Relaxed crystal structures

TaNb2B3O12 (I41/amd), relaxed in HSE06:
{"group": "I4_1/amd", "origin": 1, "cell": {"a": 6.22, "c": 16.347}, "sites": [["Ta", "4a", 0, 0, 0], ["Nb", "8e", 0, 0, 0.3336], ["B", "4b", 0, 0, 0.5], ["B", "8e", 0, 0, 0.1669], ["O", "16h", 0, 0.1779, 0.2254], ["O", "16h", 0, 0.1778, 0.5587], ["O", "16h", 0, 0.1779, 0.8919]]}
